Relaxed structures from a DFT study of these cases:
- the reaction O-H* + Ru(EtCp)2 → O-Ru(EtCp)* + EtCpH (Ru(EtCp)2 = bis(ethylcyclopentadienyl)ruthenium) at a full inhibitor layer of (dimethylamino)trimethylsilane (bound by SiMe3(NMe2) + H* → SiC3H9* + C2H7N; 3.4 per nm²), less one molecule per cell, on amorphous TiO2 with 4.1 OH per nm²
- bis(ethylcyclopentadienyl)ruthenium adsorbed on a full inhibitor layer of (dimethylamino)trimethylsilane (bound by SiMe3(NMe2) + H* → SiC3H9* + C2H7N; 3.4 per nm²), less one molecule per cell, on amorphous TiO2 with 4.1 OH per nm²
- the reaction O-[C3H9Si]* + Ru(EtCp)2 → O-Ru(EtCp)* + [C3H9Si]EtCp (Ru(EtCp)2 = bis(ethylcyclopentadienyl)ruthenium) at a full inhibitor layer of (dimethylamino)trimethylsilane (bound by SiMe3(NMe2) + H* → SiC3H9* + C2H7N; 3.4 per nm²), less one molecule per cell, on amorphous TiO2 with 4.1 OH per nm²
- the reaction O-[C3H9Si]* + Ru(EtCp)2 → O-Ru(EtCp)* + [C3H9Si]EtCp (Ru(EtCp)2 = bis(ethylcyclopentadienyl)ruthenium) at a full inhibitor layer of (dimethylamino)trimethylsilane (bound by SiMe3(NMe2) + H* → SiC3H9* + C2H7N; 3.4 per nm²) on amorphous TiO2 with 4.1 OH per nm²
- bis(ethylcyclopentadienyl)ruthenium adsorbed on a full inhibitor layer of (dimethylamino)trimethylsilane (bound by SiMe3(NMe2) + H* → SiC3H9* + C2H7N; 3.4 per nm²) on amorphous TiO2 with 4.1 OH per nm²

They can include metastable forms and reference structures, such as a clean host or a free molecule. Learned potentials proposed many of the starting structures, and made any amorphous part.

A slab (C29H64O75RuSi5Ti36), relaxed in r2SCAN+rVV10 with the first 47 atoms held:
210
Lattice="13 0 0 -6.5 11.2583 0 0 0 32.5" pbc="T T F"
O 7.145 3.862 6
O -3.152 5.491 6.403
O 4.19 3.112 6.476
O 3.922 0.177 6.751
Ti 8.773 4.061 6.781
O -2.293 8.465 6.923
O 9.6 2.466 7.042
Ti 5.65 3.967 7.07
Ti -2.344 6.75 7.476
Ti 3.905 1.723 7.724
O 5.365 5.664 7.66
Ti -2.189 10.043 7.885
O -0.652 6.258 7.987
Ti 9.406 1.253 8.396
O 8.118 4.448 8.43
O 4.618 8.38 8.356
O 4.009 11.092 8.418
O 5.609 2.754 8.466
O 7.615 0.843 8.588
O 2.293 1.978 8.579
O -0.467 9.516 8.633
O -3.709 9.711 8.83
Ti 5.281 6.845 9.042
O 4.681 0.531 9.054
O -3.212 6.684 9.059
O 7.301 7.459 9.077
O 1.489 4.777 9.332
O 6.505 10.214 9.358
Ti 4.756 9.804 9.48
Ti 6.247 1.338 9.596
Ti 8.244 5.801 9.605
Ti 0.101 5.889 9.558
Ti -5.105 9.102 9.731
O 9.809 2.031 9.945
O 3.756 6.204 9.909
Ti 1.299 1.832 10.098
Ti 0.307 9.35 10.187
O 2.165 9.78 10.227
O -0.526 1.768 10.281
O 6.402 5.481 10.282
O 0.693 7.411 10.531
Ti 2.87 4.807 10.566
O -1.097 5.112 10.661
O 4.293 3.589 10.766
O 5.373 8.192 10.752
O -0.17 11.157 10.923
O 1.778 0.325 10.963
O 6.778 2.584 11.077
Ti 10.978 1.406 11.202
O 8.901 5.038 11.15
O -1.382 8.967 11.248
O 1.811 3.074 11.343
O 4.433 10.677 11.288
O -4.342 8.808 11.425
Ti 5.804 4.253 11.45
Ti -2.456 4.939 11.835
Ti 2.684 10.118 11.955
O 8.867 0.715 12.065
O 10.746 3.058 12.105
O 1.925 5.519 12.082
Ti 1.489 7.287 12.304
Ti 5.068 7.491 12.339
Ti -2.774 8.582 12.336
O 4.634 5.592 12.434
O 3.114 8.083 12.365
O 0.93 9.359 12.432
O -2.442 6.753 12.545
Ti 7.564 1.826 12.639
Ti -0.703 10.482 12.646
Ti 2.125 -0.001 12.702
O -2.669 10.665 12.725
O 6.799 6.958 12.954
O 11.842 1.167 13.116
Ti 1.786 3.301 13.196
O 6.25 3.914 13.343
O 6.408 0.702 13.502
O -5.668 10.243 13.517
O 2.03 1.555 13.595
O 5.374 8.846 13.582
O 8.495 2.784 13.843
O -2.284 4.715 13.793
Ti -1.539 2.969 13.901
O 0.181 3.637 13.928
O 0.518 6.916 13.917
O -1.264 9.105 13.889
O 3.447 10.451 13.935
Ti 5.382 10.75 13.896
H 0.234 5.993 14.02
Ti 7.279 8.292 14.034
O 3.211 3.928 14.148
O -3.831 8.135 14.071
Ti 4.723 4.855 14.198
Ti -2.989 6.405 14.423
Ti 7.592 3.973 14.957
O 8.461 5.533 15.004
O 4.402 6.427 15.04
Ti -0.48 8.296 15.265
H 4.322 1.511 15.436
O 1.255 9.02 15.364
O 10.855 2.435 15.508
O -1.664 6.799 15.515
Ti 2.72 9.988 15.573
O 5.783 11.05 15.59
O 6.742 7.967 15.746
H -3.934 10.832 15.734
O 5.781 4.173 15.772
H 1.215 2.248 16.04
H 5.899 1.132 16.141
Ti 5.064 7.557 16.319
C 4.908 1.543 16.36
O 3.944 8.958 16.425
O 8.959 0.275 16.496
O 8.165 3.121 16.463
H 2.69 3.967 16.496
H -4.565 9.407 16.579
C -4.496 10.494 16.607
Ti 9.541 1.984 16.697
Si 0.366 0.09 16.843
O -1.046 9.1 16.784
C 0.677 1.913 16.928
H -0.234 2.501 17.022
Si 5.042 3.278 17.013
H 4.436 0.861 17.07
C 3.386 4.077 17.325
H 3.515 5.139 17.532
H -3.893 10.756 17.484
H 1.31 2.11 17.795
H 0.413 6.592 17.878
O 5.083 6.911 18.007
H 1.569 7.921 18.063
H 2.926 3.631 18.209
H -1.149 4.75 18.329
O 10.176 2.226 18.359
C 0.637 7.499 18.448
Si -0.767 8.738 18.368
H 6.008 9.638 18.402
C 6.082 10.728 18.406
H 6.927 2.723 18.529
C 6.028 3.334 18.586
H -2.504 7.006 18.578
H 5.081 11.136 18.556
H 6.326 4.356 18.83
H 0.618 10.728 18.775
H -3.194 8.595 18.877
H 3.481 1.461 18.991
H 3.476 9.169 18.989
H -0.048 3.634 19.141
C -2.32 7.967 19.064
H -1.057 11.06 19.232
C -0.966 4.212 19.264
H 8.803 4.801 19.275
C -0.271 10.302 19.251
H -6.296 11.017 19.26
H 5.405 2.954 19.402
H 0.818 7.186 19.481
Si 4.792 7.146 19.628
Si 10.575 3.131 19.688
H 2.779 5.729 19.836
C 2.929 1.285 19.901
C 3.829 8.729 19.924
H -0.796 4.957 20.046
C 9.13 4.218 20.141
H 4.22 4.756 20.142
H -2.245 7.791 20.141
H 7.06 8.028 20.069
H -3.283 10.351 20.238
C 3.769 5.736 20.298
H -0.033 10.105 20.3
H 2.122 3.314 20.421
H 7.014 6.286 20.35
H 4.438 9.485 20.426
H 8.275 3.639 20.497
C 6.452 7.215 20.476
H 2.956 8.529 20.549
C 2.785 0.027 20.561
C 2.206 2.263 20.652
H 11.84 1.329 20.822
H 9.413 4.922 20.929
H 6.598 1.333 21.068
C 10.976 1.95 21.072
H 10.13 1.289 21.276
H 3.631 5.874 21.375
H 6.334 7.394 21.548
C 1.969 0.213 21.723
H -4.073 8.667 21.742
C 1.62 1.601 21.773
H 5.595 3.738 21.765
Ru 3.791 1.428 21.896
C 5.975 1.538 21.925
H 11.208 2.491 21.993
C 5.44 2.808 22.291
H 6.983 10.091 22.334
H 1 2.063 22.527
C -4.106 9.178 22.706
C -5.012 10.402 22.652
C 5.534 0.585 22.893
H -0.722 10.791 22.903
H -3.085 9.467 22.966
H -4.463 8.461 23.446
C 4.67 2.637 23.482
H -5.131 10.827 23.653
C 4.725 1.257 23.865
H 4.141 3.418 24.004
H 2.148 1.481 24.844
H -2.636 10.86 24.87
C 4.126 0.641 25.09
C 2.907 1.383 25.623
H 4.893 0.599 25.874
H 3.169 2.388 25.959
H 2.468 0.856 26.471

A slab (C29H64O75RuSi5Ti36), relaxed in r2SCAN+rVV10 with the first 47 atoms held:
210
Lattice="13 0 0 -6.5 11.2583 0 0 0 32.5" pbc="T T F"
O 7.145 3.862 6
O -3.152 5.491 6.403
O 4.19 3.112 6.476
O 3.922 0.177 6.751
Ti 8.773 4.061 6.781
O -2.293 8.465 6.923
O 9.6 2.466 7.042
Ti 5.65 3.967 7.07
Ti -2.344 6.75 7.476
Ti 3.905 1.723 7.724
O 5.365 5.664 7.66
Ti -2.189 10.043 7.885
O -0.652 6.258 7.987
Ti 9.406 1.253 8.396
O 8.118 4.448 8.43
O 4.618 8.38 8.356
O 4.009 11.092 8.418
O 5.609 2.754 8.466
O 7.615 0.843 8.588
O 2.293 1.978 8.579
O -0.467 9.516 8.633
O -3.709 9.711 8.83
Ti 5.281 6.845 9.042
O 4.681 0.531 9.054
O -3.212 6.684 9.059
O 7.301 7.459 9.077
O 1.489 4.777 9.332
O 6.505 10.214 9.358
Ti 4.756 9.804 9.48
Ti 6.247 1.338 9.596
Ti 8.244 5.801 9.605
Ti 0.101 5.889 9.558
Ti -5.105 9.102 9.731
O 9.809 2.031 9.945
O 3.756 6.204 9.909
Ti 1.299 1.832 10.098
Ti 0.307 9.35 10.187
O 2.165 9.78 10.227
O -0.526 1.768 10.281
O 6.402 5.481 10.282
O 0.693 7.411 10.531
Ti 2.87 4.807 10.566
O -1.097 5.112 10.661
O 4.293 3.589 10.766
O 5.373 8.192 10.752
O -0.17 11.157 10.923
O 1.778 0.325 10.963
O 6.776 2.585 11.077
Ti 10.978 1.403 11.2
O 8.9 5.04 11.151
O 1.814 3.074 11.341
O -1.378 8.969 11.252
O 4.436 10.675 11.287
O -4.342 8.802 11.425
Ti 5.8 4.256 11.453
Ti -2.457 4.941 11.834
Ti 2.688 10.108 11.955
O 8.875 0.707 12.066
O 10.747 3.06 12.1
O 1.924 5.514 12.084
Ti 1.486 7.284 12.303
Ti 5.07 7.489 12.34
Ti -2.776 8.584 12.336
O 4.63 5.592 12.438
O 3.115 8.078 12.366
O 0.935 9.358 12.436
O -2.443 6.755 12.545
Ti 7.566 1.814 12.627
Ti 2.129 0.01 12.704
Ti -0.702 10.479 12.652
O -2.669 10.662 12.726
O 6.804 6.957 12.948
O 11.838 1.167 13.109
Ti 1.787 3.314 13.195
O 6.235 3.918 13.349
O 6.409 0.701 13.506
O -5.668 10.254 13.51
O 2.035 1.567 13.592
O 5.383 8.848 13.578
O 8.493 2.801 13.805
O -2.28 4.719 13.792
Ti -1.543 2.972 13.894
O 0.178 3.639 13.918
O 0.5 6.908 13.901
O -1.249 9.113 13.901
O 3.453 10.435 13.936
Ti 5.384 10.756 13.893
H 0.217 5.985 14.003
Ti 7.286 8.299 14.017
O -3.823 8.141 14.067
O 3.194 3.943 14.176
Ti 4.713 4.859 14.21
Ti -2.99 6.408 14.424
Ti 7.581 3.977 14.929
O 8.465 5.53 15.003
O 4.411 6.444 15.034
Ti -0.477 8.292 15.278
O 1.285 8.953 15.392
O 10.842 2.432 15.493
O -1.671 6.807 15.523
H 4.297 1.493 15.612
Ti 2.738 9.947 15.574
H -3.941 10.968 15.622
O 5.788 11.096 15.582
O 6.771 7.979 15.736
O 5.782 4.192 15.777
H 1.075 2.431 16.027
H 5.91 1.139 16.245
Ti 5.1 7.554 16.316
O 8.133 3.081 16.417
O 3.992 8.964 16.437
H -4.549 9.518 16.444
O 8.955 0.243 16.467
C 4.937 1.571 16.496
C -4.471 10.603 16.503
H 2.721 3.973 16.605
Ti 9.513 1.958 16.658
Si 0.391 0.178 16.803
O -1.021 9.128 16.785
C 0.634 2.012 16.931
H -0.301 2.534 17.132
Si 5.091 3.331 17.073
H 4.499 0.947 17.279
C 3.434 4.103 17.418
H -3.824 10.822 17.358
H 3.539 5.168 17.624
H 1.321 2.214 17.758
H -2.547 5.276 17.882
O 5.149 6.883 17.992
H 1.114 7.243 18.003
H -0.442 6.415 18.174
O 10.106 2.224 18.335
H 3.018 3.636 18.315
H 8.78 5.071 18.396
Si -0.727 8.875 18.389
H 6.04 9.737 18.385
C 6.175 10.818 18.399
H 7.015 2.795 18.539
H 1.337 10.236 18.536
H 11.713 0.03 18.615
C 6.137 3.433 18.608
C 0.169 7.237 18.557
C 9.816 5.048 18.742
H -3.035 8.111 18.742
H 6.464 4.456 18.806
H -0.084 11.235 18.794
C 0.356 10.26 19.016
H 2.677 0.881 19.18
H 3.948 9.487 19.176
H -6.135 11.061 19.215
H -0.296 3.752 19.27
C -2.369 8.797 19.272
H -2.867 9.767 19.327
H 5.53 3.094 19.454
Si 10.261 3.401 19.492
H -3.052 5.853 19.47
H 0.406 7.013 19.601
Si 4.926 7.206 19.609
H 2.727 8.297 19.612
C 3.745 8.636 19.822
H 7.135 8.351 19.865
C 3.077 1.33 20.077
C -0.964 3.399 20.059
H 3.167 5.51 20.058
H 0.517 10.193 20.097
H 7.242 6.626 20.212
H -0.654 2.388 20.336
C 6.616 7.514 20.339
H -2.25 8.433 20.296
H 4.926 0.129 20.473
H 1.608 2.961 20.532
H 4.748 4.867 20.504
C 4.136 5.768 20.489
H 8.09 2.991 20.612
C 4.266 0.931 20.76
C 2.512 2.431 20.789
C 9.138 2.975 20.917
H -0.824 4.044 20.931
H 3.763 8.986 20.859
H 9.363 1.978 21.304
H 6.547 7.725 21.409
H 6.6 10.5 21.424
H 3.96 6.068 21.528
H 9.261 3.691 21.734
H -4.176 9.046 21.827
C 4.45 1.784 21.895
C 3.355 2.707 21.907
Ru 2.564 0.685 22.094
C -5.688 10.643 22.223
H 6.447 2.315 22.364
H -1.417 9.776 22.436
C -4.508 9.868 22.443
H 3.193 3.488 22.634
C 5.622 1.756 22.825
H 5.977 0.724 22.914
H -2.122 8.217 22.865
C 0.738 0.375 23.248
C -1.664 9.121 23.274
H -0.036 1.119 23.357
C -3.843 10.371 23.609
H -0.739 8.827 23.771
C 1.872 0.206 24.1
H 5.079 3.394 24.142
C 5.332 2.334 24.204
C -2.603 9.827 24.246
H 4.489 1.819 24.668
H -2.077 10.647 24.742
H 6.2 2.238 24.857
H 2.103 0.801 24.971
H -2.891 9.127 25.041

A slab (C29H64O75RuSi5Ti36), relaxed in r2SCAN+rVV10 with the first 47 atoms held:
210
Lattice="13 0 0 -6.5 11.2583 0 0 0 32.5" pbc="T T F"
O 7.145 3.862 6
O -3.152 5.491 6.403
O 4.19 3.112 6.476
O 3.922 0.177 6.751
Ti 8.773 4.061 6.781
O -2.293 8.465 6.923
O 9.6 2.466 7.042
Ti 5.65 3.967 7.07
Ti -2.344 6.75 7.476
Ti 3.905 1.723 7.724
O 5.365 5.664 7.66
Ti -2.189 10.043 7.885
O -0.652 6.258 7.987
Ti 9.406 1.253 8.396
O 8.118 4.448 8.43
O 4.618 8.38 8.356
O 4.009 11.092 8.418
O 5.609 2.754 8.466
O 7.615 0.843 8.588
O 2.293 1.978 8.579
O -0.467 9.516 8.633
O -3.709 9.711 8.83
Ti 5.281 6.845 9.042
O 4.681 0.531 9.054
O -3.212 6.684 9.059
O 7.301 7.459 9.077
O 1.489 4.777 9.332
O 6.505 10.214 9.358
Ti 4.756 9.804 9.48
Ti 6.247 1.338 9.596
Ti 8.244 5.801 9.605
Ti 0.101 5.889 9.558
Ti -5.105 9.102 9.731
O 9.809 2.031 9.945
O 3.756 6.204 9.909
Ti 1.299 1.832 10.098
Ti 0.307 9.35 10.187
O 2.165 9.78 10.227
O -0.526 1.768 10.281
O 6.402 5.481 10.282
O 0.693 7.411 10.531
Ti 2.87 4.807 10.566
O -1.097 5.112 10.661
O 4.293 3.589 10.766
O 5.373 8.192 10.752
O -0.17 11.157 10.923
O 1.778 0.325 10.963
O 6.78 2.584 11.073
Ti 10.978 1.407 11.202
O 8.901 5.038 11.15
O -1.382 8.97 11.25
O 1.812 3.072 11.346
O 4.434 10.677 11.29
Ti 5.805 4.251 11.449
O -4.341 8.81 11.425
Ti -2.456 4.938 11.835
Ti 2.683 10.118 11.955
O 8.867 0.716 12.063
O 10.748 3.058 12.105
O 1.926 5.521 12.082
Ti 1.49 7.288 12.304
Ti 5.069 7.488 12.339
Ti -2.776 8.583 12.337
O 4.639 5.589 12.436
O 3.115 8.082 12.363
O 0.93 9.36 12.434
O -2.442 6.754 12.543
Ti 7.565 1.828 12.638
Ti -0.703 10.482 12.645
O -2.671 10.666 12.722
Ti -4.378 11.254 12.702
O 6.801 6.959 12.953
O 11.838 1.167 13.117
Ti 1.787 3.293 13.198
O 6.258 3.909 13.339
O 6.408 0.705 13.498
O -5.674 10.24 13.515
O 2.024 1.548 13.6
O 5.369 8.84 13.587
O 8.503 2.781 13.842
O -2.284 4.715 13.792
Ti -1.539 2.969 13.904
O 0.183 3.634 13.932
O 0.527 6.923 13.925
O -1.264 9.11 13.893
O 3.443 10.45 13.935
Ti 5.376 10.747 13.891
H 0.243 6.001 14.032
Ti 7.276 8.292 14.036
O 3.218 3.918 14.143
O -3.831 8.137 14.069
Ti 4.73 4.844 14.198
Ti -2.989 6.406 14.42
Ti 7.603 3.969 14.955
O 8.462 5.534 15.001
O 4.408 6.416 15.038
Ti -0.479 8.301 15.268
O 1.247 9.043 15.373
H 4.414 1.433 15.465
O 10.862 2.439 15.514
O -1.663 6.8 15.508
Ti 2.723 9.996 15.58
O 5.767 11.051 15.586
H -3.947 11.002 15.704
O 5.791 4.156 15.769
O 6.743 7.969 15.752
H 6.016 1.132 16.144
H 0.952 2.353 16.1
Ti 5.063 7.549 16.316
C 5.013 1.499 16.378
O 3.935 8.946 16.422
H -4.51 9.492 16.447
O 8.981 0.285 16.508
O 8.178 3.122 16.464
H 2.706 3.805 16.489
C -4.487 10.576 16.552
Ti 9.558 1.994 16.715
Si 0.343 0.087 16.846
O -1.058 9.084 16.795
C 0.558 1.917 17.02
Si 5.082 3.244 17.015
H 4.586 0.801 17.102
H -0.367 2.432 17.27
C 3.398 3.986 17.308
H -3.889 10.797 17.443
H 3.479 5.063 17.462
H 0.283 6.449 17.722
H 1.283 2.101 17.816
O 5.065 6.877 17.994
H 1.482 7.715 18.041
H 2.962 3.563 18.215
O 10.185 2.239 18.381
H -2.647 6.935 18.375
C 0.524 7.299 18.369
Si -0.833 8.594 18.354
H 6.09 9.531 18.351
C 6.095 10.623 18.384
H 6.965 2.731 18.542
H 5.069 10.964 18.533
C 6.062 3.336 18.591
H 6.352 4.362 18.826
H -3.272 8.516 18.818
H 0.591 10.521 18.893
H 3.525 1.362 18.974
H -1.145 4.772 18.962
C -2.429 7.835 18.957
H 3.382 9.081 18.953
H -6.309 10.927 19.251
H 5.439 2.956 19.409
H -0.096 3.426 19.418
H 0.665 6.897 19.377
C -0.295 10.072 19.354
H -1.069 10.841 19.414
H 8.822 4.686 19.641
Si 4.746 7.1 19.611
C -0.981 3.992 19.71
H 2.75 5.65 19.79
C 2.94 1.194 19.866
Si 10.515 2.901 19.862
C 3.759 8.67 19.892
H -2.382 7.552 20.013
H 4.206 4.705 20.114
H 7.004 7.994 20.089
H -3.317 10.254 20.211
C 3.734 5.675 20.264
H 2.156 3.236 20.37
C 9.071 3.947 20.407
H 6.955 6.253 20.383
H 4.36 9.448 20.367
H -0.035 9.787 20.378
C 6.39 7.183 20.489
H 2.899 8.466 20.536
C -3.745 11.195 20.52
C 2.212 2.183 20.598
H 8.176 3.352 20.603
H -0.767 4.485 20.663
H 11.715 0.95 20.809
H 9.969 0.804 21.055
H 6.555 1.196 21.099
C 10.809 1.505 21.062
H 9.32 4.487 21.325
H 3.581 5.811 21.339
H 6.25 7.369 21.557
C 1.909 0.135 21.659
C 1.58 1.529 21.7
H -4.16 8.583 21.702
H 5.563 3.611 21.794
Ru 3.744 1.318 21.88
C 5.923 1.405 21.949
H 10.919 1.884 22.081
H 6.891 10.027 22.225
C 5.393 2.68 22.314
H 0.951 2.003 22.439
C -5.112 10.33 22.575
C -4.217 9.1 22.661
C 5.455 0.45 22.904
H -3.202 9.384 22.948
H -0.819 10.651 22.906
H -4.601 8.388 23.393
C 4.601 2.507 23.49
H -5.259 10.76 23.57
C 4.636 1.124 23.866
H 4.063 3.289 24.004
H 2.054 1.397 24.81
H -2.774 10.734 24.839
C 4.007 0.506 25.076
C 2.796 1.267 25.6
H 4.762 0.438 25.869
H 3.076 2.259 25.96
H 2.329 0.735 26.43

A slab (C15H46O75Si5Ti36), relaxed in r2SCAN+rVV10 with the first 47 atoms held:
177
Lattice="13 0 0 -6.5 11.2583 0 0 0 30" pbc="T T F"
O 7.145 3.862 6
O -3.152 5.491 6.403
O 4.19 3.112 6.476
O 3.922 0.177 6.751
Ti 8.773 4.061 6.781
O -2.293 8.465 6.923
O 9.6 2.466 7.042
Ti 5.65 3.967 7.07
Ti -2.344 6.75 7.475
Ti 3.905 1.723 7.724
O 5.365 5.664 7.66
Ti -2.189 10.043 7.885
O -0.652 6.258 7.987
Ti 9.406 1.253 8.396
O 8.118 4.448 8.43
O 4.618 8.38 8.356
O 4.009 11.092 8.418
O 5.609 2.754 8.466
O 7.615 0.843 8.588
O 2.293 1.978 8.579
O -0.467 9.516 8.633
O -3.709 9.711 8.83
Ti 5.281 6.845 9.042
O 4.681 0.531 9.054
O -3.212 6.684 9.059
O 7.301 7.459 9.077
O 1.489 4.777 9.332
O 6.505 10.214 9.357
Ti 4.756 9.804 9.48
Ti 6.247 1.338 9.596
Ti 8.244 5.801 9.605
Ti 0.101 5.889 9.558
Ti -5.105 9.102 9.731
O 9.809 2.031 9.945
O 3.756 6.204 9.909
Ti 1.299 1.832 10.098
Ti 0.307 9.35 10.187
O 2.165 9.78 10.227
O -0.526 1.768 10.281
O 6.402 5.481 10.282
O 0.693 7.411 10.531
Ti 2.87 4.807 10.566
O -1.097 5.112 10.661
O 4.293 3.589 10.766
O 5.373 8.192 10.752
O -0.17 11.157 10.923
O 1.778 0.325 10.963
O 6.779 2.583 11.076
Ti 10.977 1.406 11.2
O 8.901 5.039 11.151
O -1.383 8.968 11.244
O 1.814 3.071 11.346
O 4.433 10.677 11.29
Ti 5.804 4.252 11.45
O -4.34 8.813 11.426
Ti -2.456 4.94 11.835
Ti 2.681 10.121 11.954
O 8.864 0.717 12.066
O 10.746 3.058 12.104
O 1.926 5.519 12.083
Ti 1.488 7.286 12.306
Ti 5.065 7.485 12.335
Ti -2.77 8.582 12.335
O 4.634 5.584 12.438
O 3.113 8.081 12.365
O 0.93 9.362 12.433
O -2.441 6.754 12.545
Ti 7.562 1.83 12.643
Ti -0.701 10.485 12.646
O -2.667 10.668 12.718
Ti -4.375 11.25 12.698
O 6.798 6.953 12.948
O 11.846 1.166 13.113
Ti 1.792 3.29 13.199
O 6.257 3.906 13.342
O 6.406 0.706 13.504
O -5.673 10.234 13.507
O 2.026 1.544 13.598
O 5.37 8.838 13.582
O -2.277 4.717 13.794
O 8.501 2.776 13.853
Ti -1.53 2.97 13.895
O 0.189 3.634 13.931
O 0.522 6.925 13.923
O -1.267 9.104 13.886
O 3.448 10.452 13.932
Ti 5.383 10.745 13.884
H 0.241 6.002 14.031
Ti 7.275 8.285 14.03
O -3.834 8.132 14.07
O 3.217 3.913 14.155
Ti 4.728 4.842 14.2
Ti -2.988 6.407 14.423
Ti 7.599 3.969 14.962
O 8.463 5.532 15.001
O 4.399 6.408 15.047
Ti -0.49 8.31 15.275
O 1.244 9.041 15.366
H 4.299 1.501 15.46
O 10.874 2.433 15.503
O -1.669 6.811 15.522
Ti 2.722 9.99 15.571
O 5.789 11.04 15.58
O 6.735 7.957 15.742
H -3.937 10.751 15.705
O 5.785 4.155 15.775
H 1.288 2.201 16.075
H 5.853 1.074 16.19
Ti 5.059 7.546 16.318
C 4.879 1.53 16.388
O 3.935 8.946 16.42
O 8.981 0.276 16.503
O 8.186 3.131 16.469
H 2.695 3.964 16.543
H -4.558 9.356 16.605
C -4.488 10.443 16.596
Ti 9.561 1.987 16.689
Si 0.379 0.05 16.83
O -1.057 9.142 16.777
C 0.711 1.868 16.94
H -0.198 2.463 16.997
Si 5.051 3.266 17.024
H 4.368 0.893 17.113
C 3.401 4.062 17.365
H -3.868 10.731 17.451
H 3.526 5.121 17.593
H 1.313 2.064 17.831
H -1.44 4.975 17.904
H 0.431 6.717 17.88
O 5.083 6.901 18.005
H 1.631 8.014 17.992
H 2.959 3.592 18.247
O 10.229 2.246 18.337
H 5.941 9.601 18.344
C 0.705 7.627 18.424
Si -0.666 8.904 18.364
C 6.081 10.682 18.384
H 6.953 2.699 18.524
H 0.76 10.914 18.495
C 6.061 3.319 18.584
H -0.101 4.08 18.628
H 5.107 11.142 18.561
H 6.369 4.339 18.821
C -1.075 4.526 18.833
H -2.565 7.375 18.753
H 3.503 9.16 19.018
H 5.638 0.008 19.097
C -0.069 10.514 19.086
C -2.188 8.276 19.242
H -2.986 9.022 19.219
H -6.279 10.898 19.245
H 8.753 4.787 19.268
H 5.446 2.951 19.412
Si 10.697 3.304 19.523
H -0.925 5.338 19.549
H 0.922 7.327 19.453
Si 4.839 7.141 19.634
H 2.861 5.668 19.912
C 3.866 8.715 19.946
H 7.139 8.001 19.97
C 9.2 4.247 20.107
H 0.282 10.381 20.113
H 4.346 4.76 20.223
H 7.059 6.275 20.322
H -1.984 8.035 20.289
C 3.859 5.725 20.353
C 6.524 7.221 20.427
H -0.666 1.759 20.541
H 8.434 3.595 20.529
H 4.473 9.468 20.451
H 2.999 8.502 20.575
C 11.453 2.298 20.896
H 9.479 4.983 20.865
H 10.743 1.562 21.28
H 3.737 5.901 21.426
H 6.443 7.442 21.494
H -1.238 2.936 21.728
